Relaxed point defects in InGa6Se10 (R32)

Each is one defect in a periodic cell, named by the atoms that it adds and removes. Nearby atoms may have rearranged, and its site needn't be the most stable one. Unless it was free, the lattice is the bulk crystal's, which may come from another functional.

Se in place of one Ga atom (Ga23In4Se41, charge -1), loosely relaxed in r2SCAN+rVV10:
68
Lattice="-6.6767 -11.5644 0 -13.3534 0 0 0 -7.7096 -11.3796" pbc="T T T"
Se -16.09 -12.457 -11.364
Se -13.316 -15.355 -11.204
Se -7.813 -7.663 -11.187
Se -12.525 -11.864 -10.426
Se -10.652 -17.71 -10.288
Se -16.708 -16.541 -10.349
Ga -15.409 -14.448 -10.293
Ga -11.389 -14.031 -10.348
Ga -13.096 -17.592 -10.196
Ga -10.445 -10.537 -10.192
In -13.432 -7.786 -10.013
Ga -5.533 -15.438 -9.935
Ga -3.938 -8.599 -9.841
Se -8.572 -11.578 -9.199
Se -7.219 -16.949 -9.051
Se -11.083 -8.473 -9.048
Se -15.175 -9.413 -8.948
Se -5.507 -13.562 -8.523
Se -5.596 -9.474 -8.414
Se -10.72 -14.47 -8.08
Se -15.116 -13.671 -8.007
Se -7.092 -5.917 -7.854
Se -9.959 -11.961 -7.363
Ga -17.213 -14.496 -7.116
In -13.038 -15.004 -7.035
Ga -5.548 -7.593 -7.021
Ga -11.753 -9.305 -6.811
Ga -13.105 -5.448 -6.73
Se -10.651 -5.38 -6.713
Ga -15.423 -8.691 -6.622
Se -3.345 -6.573 -6.59
Se -13.093 -11.209 -6.432
Se -9.41 -9.492 -6.249
Se -13.322 -7.699 -5.779
Se -7.836 -15.416 -5.729
Se -16.227 -10.628 -5.554
Se -6.766 -11.626 -5.481
Se -17.349 -13.916 -4.725
Ga -6.446 -13.883 -4.631
Ga -4.966 -10.217 -4.579
Se -6.06 -8.026 -4.633
Ga -8.897 -10.96 -4.419
Ga -10.544 -4.78 -4.32
In -6.599 -3.617 -4.337
Se -10.314 -12.819 -4.186
Ga -12.317 -11.485 -4.176
Ga -3.952 -6.79 -4.219
Se -8.35 -5.445 -3.536
Se -4.33 -4.56 -3.36
Se -14.032 -12.954 -3.205
Se -12.197 -5.699 -2.923
Se -15.675 -7.718 -2.794
Se -12.224 -9.601 -2.734
Se -17.801 -10.866 -2.251
Se -8.492 -9.81 -2.306
Se -0.601 -2.396 -2.333
Ga -12.211 -3.845 -1.468
Ga -17.279 -8.67 -1.371
In -6.794 -11.572 -1.335
Ga -10.606 -10.559 -1.33
Se -10.054 -2.668 -1.256
Ga -8.743 -4.756 -1.218
Ga -4.775 -5.197 -1.062
Se -5.969 -7.337 -0.957
Ga -6.444 -1.488 -0.97
Se -4 -1.433 -0.855
Se -9.483 -6.795 -0.285
Se -6.664 -3.837 -0.228

Se in place of one Ga atom (Ga23In4Se41, charge -3), loosely relaxed in r2SCAN+rVV10:
68
Lattice="-6.6767 -11.5644 0 -13.3534 0 0 0 -7.7096 -11.3796" pbc="T T T"
Se -13.42 -15.438 -11.259
Se -7.835 -7.782 -11.232
Se -12.535 -11.924 -10.455
Se -10.714 -17.811 -10.269
Se -16.766 -16.53 -10.348
Ga -15.439 -14.457 -10.284
Ga -11.466 -14.152 -10.348
Ga -13.155 -17.682 -10.236
Ga -10.418 -10.635 -10.235
Ga -5.598 -15.418 -9.964
Ga -3.92 -8.677 -9.846
In -13.248 -7.873 -9.809
Se -8.542 -11.569 -9.217
Se -7.239 -16.968 -9.098
Se -10.853 -8.604 -8.994
Se -15.151 -9.433 -8.92
Se -5.521 -13.498 -8.611
Se -5.554 -9.575 -8.405
Se -10.925 -14.893 -8.215
Se -15.12 -13.712 -7.994
Se -7.306 -6.172 -7.925
In -13.162 -15.307 -7.152
Ga -17.281 -14.454 -7.156
Se -9.647 -11.961 -7.156
Ga -5.589 -7.661 -7.038
Ga -10.898 -9.915 -6.88
Se -10.789 -5.301 -6.762
Se -3.416 -6.578 -6.656
Ga -13.3 -5.391 -6.679
Ga -15.339 -8.639 -6.585
Se -13.015 -10.936 -6.426
Se -7.928 -15.162 -5.874
Se -13.344 -7.596 -5.849
Se -16.183 -10.574 -5.515
Se -6.761 -11.44 -5.444
Se -9.651 -8.585 -5.356
Se -17.421 -13.867 -4.761
Ga -6.525 -13.742 -4.655
Se -6.02 -7.986 -4.606
Ga -4.909 -10.182 -4.519
Ga -8.868 -10.608 -4.425
Ga -10.615 -4.753 -4.383
In -6.614 -3.663 -4.447
Ga -3.922 -6.744 -4.274
Se -10.229 -12.564 -4.222
Ga -12.311 -11.374 -4.208
Se -8.417 -5.428 -3.588
Se -4.313 -4.505 -3.42
Se -13.974 -12.975 -3.318
Se -12.279 -5.679 -3.001
Se -15.671 -7.671 -2.806
Se -12.294 -9.655 -2.566
Se -0.59 -2.35 -2.324
Se -17.752 -10.852 -2.203
Se -8.399 -9.868 -2.07
Ga -12.242 -3.874 -1.495
Ga -17.268 -8.637 -1.38
Ga -10.576 -10.628 -1.313
Ga -8.779 -4.805 -1.257
Se -10.07 -2.71 -1.286
In -6.693 -11.624 -1.153
Ga -4.77 -5.177 -1.133
Ga -6.438 -1.529 -1.066
Se -5.966 -7.316 -1.01
Se -3.997 -1.508 -0.876
Se -9.555 -6.824 -0.334
Se -6.681 -3.871 -0.317
Se -16.098 -4.758 -0.001

Se in place of one Ga atom (Ga23In4Se41, charge -5), loosely relaxed in r2SCAN+rVV10:
68
Lattice="-6.6767 -11.5644 0 -13.3534 0 0 0 -7.7096 -11.3796" pbc="T T T"
Se -13.288 -15.628 -11.26
Se -9.395 -14.546 -11.343
Se -16.268 -14.052 -11.268
Se -3.152 -11.026 -11
Se -10.609 -18.202 -10.447
Ga -13.029 -17.799 -10.377
Se -17.165 -17.201 -10.37
Ga -11.555 -14.283 -10.399
Se -12.717 -12.066 -10.397
Ga -5.005 -15.126 -10.098
Ga -10.693 -10.731 -9.977
In -13.152 -7.358 -9.981
Ga -3.706 -9.101 -9.808
Se -7.257 -16.716 -8.968
Se -11.013 -8.568 -8.982
Se -14.809 -9.165 -8.831
Se -8.98 -11.633 -8.642
Se -5.537 -9.591 -8.386
Se -5.53 -13.604 -8.336
Se -11.039 -14.785 -8.036
Se -7.19 -6.26 -8.049
Se -15.049 -13.651 -7.853
Ga -10.606 -12.539 -7.221
In -13.408 -15.422 -7.08
Ga -5.517 -7.687 -7.052
Ga -17.093 -14.418 -7.047
Ga -13.068 -5.409 -6.79
Ga -11.513 -9.168 -6.676
Se -12.623 -11.299 -6.617
Ga -15.333 -8.569 -6.594
Se -3.371 -6.54 -6.606
Se -10.604 -5.339 -6.631
Se -16.18 -10.632 -5.812
Se -9.384 -8.699 -5.735
Se -13.228 -7.661 -5.711
Se -6.633 -11.586 -5.544
Se -1.095 -3.958 -5.521
Se -9.914 -12.795 -4.924
Ga -8.734 -10.683 -4.659
Se -5.995 -8.051 -4.656
Se -17.377 -13.944 -4.588
Ga -6.449 -13.837 -4.554
Ga -4.789 -10.214 -4.568
In -6.604 -3.95 -4.358
Ga -3.921 -6.77 -4.195
Ga -10.575 -4.807 -4.241
Ga -12.078 -11.834 -4
Se -14.132 -13.14 -3.557
Se -8.444 -5.555 -3.333
Se -4.26 -4.548 -3.285
Se -15.642 -7.967 -3.054
Se -12.22 -9.669 -2.992
Se -12.179 -5.77 -2.799
Se -17.736 -10.788 -2.311
Se -8.472 -9.957 -2.349
Se -0.606 -2.356 -2.254
Se -4.33 -1.38 -1.897
Ga -10.66 -10.613 -1.495
Ga -12.281 -3.891 -1.392
In -6.632 -11.531 -1.289
Ga -17.105 -8.341 -1.161
Ga -6.619 -1.603 -1.227
Se -6.027 -7.272 -0.991
Ga -8.759 -4.835 -1.015
Se -10.125 -2.764 -0.99
Ga -4.618 -4.955 -0.839
Se -6.744 -3.8 -0.137
Se -14.549 -11.583 -0.044

Se in place of one Ga atom (Ga23In4Se41, charge +2, atomic moments summing to 0.7 μB), loosely relaxed in r2SCAN+rVV10:
68
Lattice="-6.6767 -11.5644 0 -13.3534 0 0 0 -7.7096 -11.3796" pbc="T T T"
Se -13.239 -15.552 -11.273
Se -7.855 -7.726 -11.332
Se -15.288 -14.218 -10.531
Se -12.696 -11.944 -10.529
Se -10.64 -17.812 -10.373
Ga -11.481 -14.091 -10.397
Ga -13.081 -17.784 -10.271
Se -16.849 -16.804 -10.345
Se -3.976 -12.541 -10.249
Ga -5.639 -15.728 -10.066
Ga -10.616 -10.632 -10.085
In -13.427 -7.931 -10.124
Ga -3.92 -8.666 -9.91
Se -7.342 -17.112 -9.123
Se -11.058 -8.431 -9.149
Se -15.179 -9.468 -8.971
Se -5.569 -13.703 -8.605
Se -8.987 -11.527 -8.64
Se -5.523 -9.525 -8.41
Se -15 -13.708 -8.151
Se -10.934 -14.681 -8.084
Se -7.186 -6.205 -7.96
Ga -17.089 -14.573 -7.191
Ga -10.571 -12.457 -7.168
In -13.188 -15.426 -7.05
Ga -5.478 -7.641 -6.993
Ga -12.996 -5.542 -6.897
Ga -11.452 -9.043 -6.801
Se -10.538 -5.413 -6.813
Se -12.64 -11.183 -6.711
Ga -15.404 -8.59 -6.695
Se -7.322 -14.941 -6.544
Se -3.313 -6.489 -6.515
Se -9.377 -8.62 -5.775
Se -13.289 -7.669 -5.797
Se -6.615 -11.444 -5.626
Se -15.977 -10.512 -5.47
Se -17.178 -13.903 -4.838
Ga -6.273 -13.698 -4.781
Se -10.013 -12.698 -4.768
Ga -8.753 -10.6 -4.66
Ga -4.788 -10.172 -4.602
Se -5.934 -8.008 -4.586
Ga -10.528 -4.801 -4.397
Ga -12.171 -11.554 -4.297
In -6.596 -3.789 -4.309
Ga -3.872 -6.741 -4.099
Se -8.404 -5.513 -3.477
Se -13.898 -13.005 -3.386
Se -12.231 -5.708 -3.051
Se -4.326 -4.538 -3.112
Se -12.177 -9.71 -2.842
Se -0.611 -2.443 -2.606
Se -15.653 -7.606 -2.538
Se -17.743 -10.944 -2.323
Se -8.458 -9.924 -2.333
Ga -12.269 -3.869 -1.573
In -6.759 -11.691 -1.454
Ga -10.576 -10.67 -1.407
Ga -17.314 -8.773 -1.342
Ga -8.911 -4.785 -1.205
Se -10.163 -2.689 -1.137
Ga -6.473 -1.549 -1.071
Se -6.102 -7.489 -1.014
Ga -5.204 -5.231 -0.946
Se -4.025 -1.555 -0.934
Se -9.477 -6.803 -0.152
Se -6.957 -3.788 -0.149

Se in place of one Ga atom (Ga23In4Se41, charge -2, atomic moments summing to 0.6 μB), relaxed in r2SCAN+rVV10:
68
Lattice="-6.6767 -11.5644 0 -13.3534 0 0 0 -7.7096 -11.3796" pbc="T T T"
Se -13.401 -15.416 -11.239
Se -7.841 -7.752 -11.228
Se -12.533 -11.891 -10.457
Se -16.756 -16.535 -10.364
Ga -11.474 -14.106 -10.37
Ga -15.451 -14.451 -10.289
Ga -10.424 -10.59 -10.271
Se -10.711 -17.768 -10.236
Ga -13.151 -17.665 -10.229
Ga -5.591 -15.428 -9.969
Ga -3.926 -8.649 -9.833
In -13.256 -7.877 -9.815
Se -8.559 -11.627 -9.25
Se -7.231 -16.977 -9.101
Se -10.858 -8.616 -8.971
Se -15.165 -9.425 -8.927
Se -5.532 -13.511 -8.608
Se -5.577 -9.545 -8.409
Se -10.923 -14.72 -8.152
Se -15.141 -13.689 -8.003
Se -7.273 -6.11 -7.915
Se -9.669 -12.105 -7.258
Ga -17.289 -14.461 -7.153
In -13.201 -15.245 -7.103
Ga -5.587 -7.639 -7.032
Ga -10.981 -9.987 -6.913
Se -10.77 -5.313 -6.766
Se -3.412 -6.557 -6.65
Ga -13.272 -5.43 -6.69
Ga -15.357 -8.625 -6.593
Se -13.038 -11.038 -6.409
Se -13.32 -7.648 -5.881
Se -7.912 -15.226 -5.843
Se -16.209 -10.578 -5.551
Se -9.58 -8.724 -5.483
Se -6.788 -11.468 -5.437
Se -17.418 -13.873 -4.759
Ga -6.52 -13.767 -4.652
Se -6.034 -7.98 -4.612
Ga -4.926 -10.167 -4.549
Ga -10.613 -4.757 -4.389
In -6.62 -3.662 -4.395
Ga -8.843 -10.638 -4.318
Ga -3.929 -6.733 -4.268
Se -10.207 -12.593 -4.244
Ga -12.288 -11.397 -4.181
Se -8.42 -5.453 -3.587
Se -4.314 -4.498 -3.407
Se -13.976 -12.963 -3.292
Se -12.258 -5.69 -2.987
Se -15.672 -7.677 -2.821
Se -12.261 -9.631 -2.591
Se -0.604 -2.358 -2.326
Se -17.759 -10.852 -2.24
Se -8.393 -9.848 -2.035
Ga -12.245 -3.864 -1.507
Ga -17.272 -8.64 -1.397
Ga -10.581 -10.591 -1.279
Ga -8.773 -4.798 -1.274
Se -10.063 -2.697 -1.303
In -6.671 -11.64 -1.163
Ga -4.767 -5.178 -1.121
Se -5.966 -7.311 -1.011
Ga -6.437 -1.511 -1.043
Se -3.997 -1.47 -0.86
Se -9.521 -6.801 -0.276
Se -6.683 -3.856 -0.317
Se -2.74 -4.748 -0.005

Se in place of one Ga atom (Ga23In4Se41, charge -4, atomic moments summing to 0.6 μB), loosely relaxed in r2SCAN+rVV10:
68
Lattice="-6.6767 -11.5644 0 -13.3534 0 0 0 -7.7096 -11.3796" pbc="T T T"
Se -9.4 -14.54 -11.331
Se -3.222 -10.844 -11.307
Se -13.328 -15.611 -11.236
Se -16.428 -13.839 -11.138
Se -10.597 -18.21 -10.455
Ga -13.028 -17.796 -10.391
Ga -11.569 -14.278 -10.404
Se -12.713 -12.051 -10.4
Se -17.034 -17.12 -10.341
Ga -5.081 -15.178 -10.034
Ga -10.688 -10.712 -9.978
In -13.217 -7.446 -9.963
Ga -3.695 -9.087 -9.787
Se -7.211 -16.75 -8.982
Se -11.008 -8.529 -9.002
Se -14.824 -9.255 -8.813
Se -8.977 -11.614 -8.639
Se -5.487 -9.641 -8.361
Se -5.587 -13.636 -8.274
Se -7.167 -6.291 -8.057
Se -11.047 -14.793 -8.041
Se -15.059 -13.652 -7.872
Ga -10.589 -12.557 -7.23
In -13.424 -15.436 -7.107
Ga -5.484 -7.701 -7.057
Ga -17.095 -14.418 -7.042
Ga -13.054 -5.397 -6.773
Se -12.614 -11.267 -6.654
Ga -11.483 -9.126 -6.69
Ga -15.316 -8.586 -6.578
Se -3.336 -6.551 -6.604
Se -10.594 -5.342 -6.627
Se -16.121 -10.626 -5.707
Se -9.364 -8.693 -5.725
Se -13.219 -7.661 -5.71
Se -6.62 -11.582 -5.543
Se -1.096 -3.969 -5.493
Se -9.949 -12.783 -4.906
Ga -8.723 -10.684 -4.655
Se -5.969 -8.056 -4.658
Se -17.352 -13.945 -4.581
Ga -6.421 -13.841 -4.575
Ga -4.784 -10.219 -4.55
In -6.627 -3.967 -4.387
Ga -12.135 -11.758 -4.169
Ga -3.897 -6.783 -4.198
Ga -10.572 -4.813 -4.237
Se -14.088 -13.136 -3.571
Se -8.445 -5.565 -3.326
Se -4.294 -4.567 -3.294
Se -12.226 -9.696 -2.977
Se -15.617 -7.85 -2.927
Se -12.174 -5.767 -2.788
Se -17.704 -10.774 -2.283
Se -8.462 -9.946 -2.348
Se -0.567 -2.326 -2.274
Se -4.278 -1.407 -1.87
Ga -10.633 -10.633 -1.507
Ga -12.271 -3.88 -1.396
In -6.615 -11.513 -1.285
Ga -6.584 -1.606 -1.25
Ga -17.138 -8.398 -1.148
Se -6.066 -7.38 -0.979
Ga -8.785 -4.832 -1.019
Se -10.116 -2.749 -0.99
Ga -4.829 -5.121 -0.941
Se -6.748 -3.812 -0.141
Se -7.847 -0.063 -0.026
